Relaxed structures: Ge/Si0.84375Ge0.15625 on Si(110)

Each layer is strained to the substrate's lattice, and an alloy is one quasirandom cell.

A superlattice of the two layers (Ge74Si54), relaxed in r2SCAN:
128
Lattice="7.682 0 0 0 10.864 0 0 0 31.819" pbc="T T T"
Ge 0 0.037 0.989
Ge 3.841 0.014 1.012
Ge 1.918 4.045 0.998
Ge 5.764 4.045 0.992
Ge 0.002 5.477 0.992
Ge 3.839 5.467 0.994
Ge 1.915 9.46 0.984
Ge 5.766 9.459 0.997
Ge 7.681 1.323 3.049
Ge 1.919 2.739 3.045
Ge 5.763 2.743 3.043
Ge 3.841 6.764 3.046
Ge 1.918 8.176 3.046
Ge 3.842 1.326 3.052
Ge 7.681 6.76 3.051
Ge 5.764 8.178 3.056
Ge 0 0.026 5.097
Ge 3.841 0.027 5.1
Ge 1.921 4.043 5.092
Ge 5.761 4.044 5.091
Ge 0 5.454 5.094
Ge 3.84 5.457 5.091
Ge 1.921 9.479 5.094
Ge 5.761 9.479 5.099
Ge 0 1.331 7.141
Ge 3.84 1.331 7.144
Ge 1.921 2.741 7.14
Ge 5.761 2.741 7.138
Ge 0 6.761 7.139
Ge 3.84 6.761 7.138
Ge 1.92 8.172 7.139
Ge 5.761 8.171 7.14
Ge 0 0.025 9.185
Ge 3.841 0.024 9.188
Ge 1.92 4.046 9.186
Ge 5.761 4.047 9.182
Ge 0 5.457 9.186
Ge 3.84 5.457 9.185
Ge 1.92 9.477 9.186
Ge 5.761 9.478 9.182
Ge 3.842 1.33 11.232
Ge 7.681 1.331 11.23
Ge 1.921 2.74 11.231
Ge 5.761 2.744 11.228
Ge 3.841 6.76 11.232
Ge 7.681 6.76 11.233
Ge 1.92 8.17 11.231
Ge 5.761 8.173 11.225
Ge 0.002 0.027 13.275
Ge 3.839 0.026 13.278
Ge 1.92 4.043 13.277
Ge 5.761 4.045 13.276
Ge 0.003 5.46 13.282
Ge 3.838 5.46 13.282
Ge 1.92 9.475 13.276
Ge 5.762 9.476 13.268
Ge 0.009 1.317 15.332
Ge 3.832 1.318 15.335
Ge 5.762 2.73 15.315
Ge 1.92 2.759 15.337
Ge 0.009 6.754 15.339
Ge 3.831 6.758 15.336
Ge 1.919 8.2 15.343
Ge 5.762 8.168 15.308
Si 0.025 0.012 17.325
Si 3.816 0.012 17.328
Si 1.923 4.088 17.321
Ge 5.759 4.088 17.328
Si 0.027 5.437 17.326
Si 3.814 5.44 17.321
Si 1.921 9.521 17.336
Ge 5.761 9.52 17.323
Si 0.011 1.39 19.219
Si 3.829 1.368 19.241
Si 1.924 2.737 19.242
Si 0.012 6.785 19.243
Si 3.83 6.777 19.244
Si 1.923 8.144 19.244
Si 5.76 8.095 19.229
Si 5.757 2.702 19.268
Si 3.813 10.86 21.144
Ge 0.031 0.02 21.17
Si 1.916 4.082 21.174
Si 5.766 4.079 21.174
Si 0.004 5.438 21.172
Si 3.838 5.429 21.178
Si 1.941 9.479 21.172
Ge 5.74 9.476 21.165
Si 0.011 1.382 23.128
Ge 3.831 1.36 23.1
Si 5.782 2.725 23.09
Si 1.901 2.756 23.112
Si 0.011 6.786 23.105
Si 3.831 6.779 23.11
Si 5.758 8.108 23.113
Si 1.925 8.153 23.11
Si 0.024 0.024 25.043
Si 1.921 4.085 25.046
Ge 5.762 4.083 25.049
Si 0.027 5.456 25.045
Si 3.814 5.451 25.043
Si 1.918 9.503 25.046
Ge 5.765 9.5 25.049
Si 3.817 0.004 25.063
Si 0.011 1.382 26.956
Si 3.829 1.362 26.977
Si 1.923 2.737 26.974
Si 5.759 2.702 27
Si 0.012 6.785 26.978
Si 3.83 6.779 26.976
Si 1.921 8.15 26.975
Si 5.762 8.101 26.977
Ge 0.029 0.019 28.911
Si 1.916 4.082 28.906
Si 5.766 4.081 28.906
Si 0.002 5.433 28.901
Si 3.839 5.426 28.905
Si 1.941 9.482 28.906
Ge 5.74 9.481 28.913
Si 3.815 10.859 28.883
Ge 3.837 1.375 30.822
Si 1.9 2.738 30.83
Si 5.781 2.733 30.826
Si 0.004 6.794 30.819
Si 3.838 6.784 30.826
Si 1.926 8.127 30.821
Si 0.003 1.398 30.851
Si 5.758 8.108 30.855
